Relaxed structures: P63/m Si3N4(0001) on P-3m1 SnS2(0001)

1 cell of Si3N4(0001) on 4 of SnS2(0001), with [2-1-10] along [11-20]; the film is strained by −3.5% and −3.5% in the plane and +1.9% along its normal. The learned potential PET-MAD placed the film on the substrate, for up to three pairs of terminations. DFT then relaxed up to 6 Å on each side of the interface, with the rest of the substrate held and the rest of the film rigid, and the same atoms of each slab alone.

The interface (52 N, 32 S, 39 Si and 16 Sn atoms), relaxed in r2SCAN+rVV10:
139
Lattice="7.3279 0 0 -3.6639 6.3461 0 0 0 56" pbc="T T F"
S 1.834 1.06 7.505
S 5.498 1.06 7.505
S 0.002 4.234 7.505
S 3.666 4.234 7.505
Sn 0.002 0.003 8.969
Sn 3.666 0.003 8.969
Sn -1.83 3.176 8.969
Sn 1.834 3.176 8.969
S 0 2.118 10.432
S 3.664 2.118 10.432
S -1.832 5.291 10.432
S 1.832 5.291 10.432
S 1.832 1.058 13.43
S 5.496 1.058 13.43
S 0 4.231 13.43
S 3.664 4.231 13.43
Sn 0 0 14.893
Sn 3.664 0 14.893
Sn -1.832 3.173 14.893
Sn 1.832 3.173 14.893
S 0 2.115 16.357
S 3.664 2.115 16.357
S -1.832 5.288 16.357
S 1.832 5.288 16.357
S 1.832 1.058 19.358
S 5.496 1.058 19.358
S 0 4.231 19.358
S 3.664 4.231 19.358
Sn 0 0 20.821
Sn 3.664 0 20.821
Sn -1.832 3.173 20.821
Sn 1.832 3.173 20.821
S 0 2.115 22.285
S 3.664 2.115 22.285
S -1.832 5.288 22.285
S 1.832 5.288 22.285
S 5.5 1.042 25.193
S 1.801 1.073 25.193
S 3.677 4.26 25.194
S -0.005 4.24 25.253
Sn -0.003 0.009 26.646
Sn 3.689 0.05 26.669
Sn 1.85 3.136 26.669
Sn 5.442 3.186 26.669
S -0.155 2.11 28.126
S 1.918 5.173 28.126
S -1.772 5.436 28.126
S 3.662 2.124 28.16
N -0.004 4.243 30.272
N 5.084 0.337 30.459
N 1.398 1.791 30.459
N 4.499 4.256 30.459
Si -0.021 2.547 30.597
Si -1.464 5.106 30.596
Si 1.474 5.076 30.596
Si 5.021 1.141 31.924
Si 2.126 1.443 31.924
Si 3.834 3.799 31.924
N 3.66 2.127 32.005
N -0.969 2.207 31.966
N 2.242 4.425 31.965
N -1.284 6.097 31.965
N 5.081 0.247 33.436
N 1.322 1.838 33.436
N 4.579 4.299 33.435
Si -0.204 2.568 33.468
N -0.004 4.243 33.472
Si 1.547 4.907 33.467
Si -1.353 5.254 33.467
Si 4.996 1.097 34.925
Si 2.102 1.487 34.923
N -0.978 2.119 34.933
N 3.662 2.128 34.94
Si 3.886 3.799 34.923
N 2.323 4.459 34.931
N -1.354 6.151 34.93
N 5.035 0.214 36.409
N 1.318 1.896 36.407
Si -0.236 2.572 36.409
N -0.004 4.243 36.408
N 4.631 4.275 36.406
Si 1.559 4.875 36.407
Si -1.332 5.281 36.406
Si 4.992 1.09 37.889
Si 2.099 1.496 37.887
N -0.972 2.097 37.889
N 3.663 2.127 37.887
Si 3.894 3.797 37.886
N 2.339 4.474 37.887
N -1.374 6.157 37.886
N 5.035 0.214 39.368
N 1.318 1.896 39.366
Si -0.236 2.572 39.369
N -0.004 4.243 39.368
N 4.631 4.275 39.365
Si 1.559 4.875 39.367
Si -1.332 5.281 39.365
Si 4.992 1.09 40.848
Si 2.099 1.496 40.846
N -0.972 2.097 40.848
N 3.663 2.127 40.847
Si 3.894 3.797 40.845
N 2.339 4.474 40.847
N -1.374 6.157 40.845
N 5.035 0.214 42.328
N 1.318 1.896 42.326
Si -0.236 2.572 42.328
N -0.004 4.243 42.327
N 4.631 4.275 42.325
Si 1.559 4.875 42.326
Si -1.332 5.281 42.325
Si 4.995 1.094 43.813
Si 2.101 1.492 43.812
N -0.981 2.116 43.795
N 3.663 2.128 43.814
Si 3.889 3.799 43.811
N 2.326 4.457 43.793
N -1.355 6.155 43.792
Si -0.204 2.565 45.244
N -0.005 4.243 45.24
Si 1.549 4.908 45.242
Si -1.357 5.257 45.241
N 5.11 0.251 45.311
N 1.314 1.814 45.31
N 4.56 4.321 45.309
N -1.008 2.272 46.743
N 2.204 4.358 46.742
N -1.21 6.099 46.741
Si 5.027 1.136 46.843
Si 2.122 1.441 46.842
N 3.662 2.128 46.774
Si 3.834 3.806 46.841
Si 0.019 2.586 48.04
Si -1.453 5.054 48.038
Si 1.424 5.091 48.043
N 5.142 0.319 48.305
N 1.357 1.756 48.302
N 4.483 4.317 48.304
N -0.005 4.245 48.553

The strained slab of P63/m Si3N4(0001) alone (52 N and 39 Si atoms), relaxed in r2SCAN+rVV10:
91
Lattice="7.3279 0 0 -3.6639 6.3461 0 0 0 32" pbc="T T F"
N -0.004 4.246 6.793
N 5.142 0.312 7.057
N 1.343 1.757 7.057
N 4.494 4.324 7.057
Si 0.004 2.59 7.309
Si -1.442 5.068 7.308
Si 1.427 5.081 7.309
Si 5.028 1.138 8.518
Si 2.117 1.443 8.518
Si 3.836 3.812 8.518
N 3.66 2.131 8.567
N -1 2.262 8.62
N 2.212 4.375 8.619
N -1.224 6.101 8.619
N 5.098 0.253 10.052
N 1.316 1.825 10.051
Si -0.204 2.57 10.119
N -0.004 4.246 10.121
N 4.567 4.315 10.051
Si 1.548 4.91 10.118
Si -1.354 5.258 10.117
Si 2.099 1.494 11.549
Si 3.89 3.802 11.549
Si 4.994 1.096 11.551
N -0.982 2.119 11.572
N 3.662 2.131 11.552
N 2.326 4.46 11.57
N -1.353 6.157 11.57
N 5.035 0.216 13.042
N 1.318 1.898 13.04
Si -0.236 2.575 13.042
N -0.004 4.245 13.041
N 4.632 4.277 13.039
Si 1.559 4.878 13.04
Si -1.332 5.284 13.039
Si 4.992 1.093 14.522
Si 2.1 1.498 14.52
N -0.972 2.1 14.521
N 3.663 2.13 14.52
Si 3.894 3.8 14.519
N 2.339 4.476 14.52
N -1.374 6.159 14.519
N 5.035 0.216 16.001
N 1.318 1.898 15.999
Si -0.236 2.575 16.002
N -0.004 4.245 16
N 4.632 4.277 15.998
Si 1.559 4.878 16
Si -1.332 5.284 15.998
Si 4.992 1.093 17.481
Si 2.1 1.498 17.479
N -0.972 2.1 17.481
N 3.663 2.13 17.48
Si 3.894 3.8 17.478
N 2.339 4.476 17.48
N -1.374 6.159 17.478
N 5.035 0.216 18.961
N 1.318 1.898 18.959
Si -0.236 2.575 18.961
N -0.004 4.245 18.96
N 4.632 4.277 18.958
Si 1.559 4.878 18.959
Si -1.332 5.284 18.958
Si 4.995 1.096 20.446
Si 2.102 1.494 20.445
N -0.98 2.118 20.428
N 3.664 2.131 20.447
Si 3.889 3.802 20.444
N 2.327 4.46 20.426
N -1.355 6.158 20.425
N 5.11 0.254 21.944
N 1.314 1.816 21.943
Si -0.203 2.567 21.877
N -0.004 4.246 21.873
N 4.561 4.323 21.942
Si 1.549 4.911 21.875
Si -1.357 5.259 21.874
N 3.662 2.13 23.407
N -1.008 2.274 23.376
N 2.204 4.361 23.375
N -1.21 6.101 23.374
Si 5.028 1.138 23.476
Si 2.122 1.443 23.475
Si 3.835 3.808 23.474
Si 0.019 2.588 24.673
Si -1.453 5.056 24.671
Si 1.424 5.093 24.676
N 5.142 0.321 24.938
N 1.357 1.758 24.936
N 4.483 4.32 24.937
N -0.005 4.247 25.186
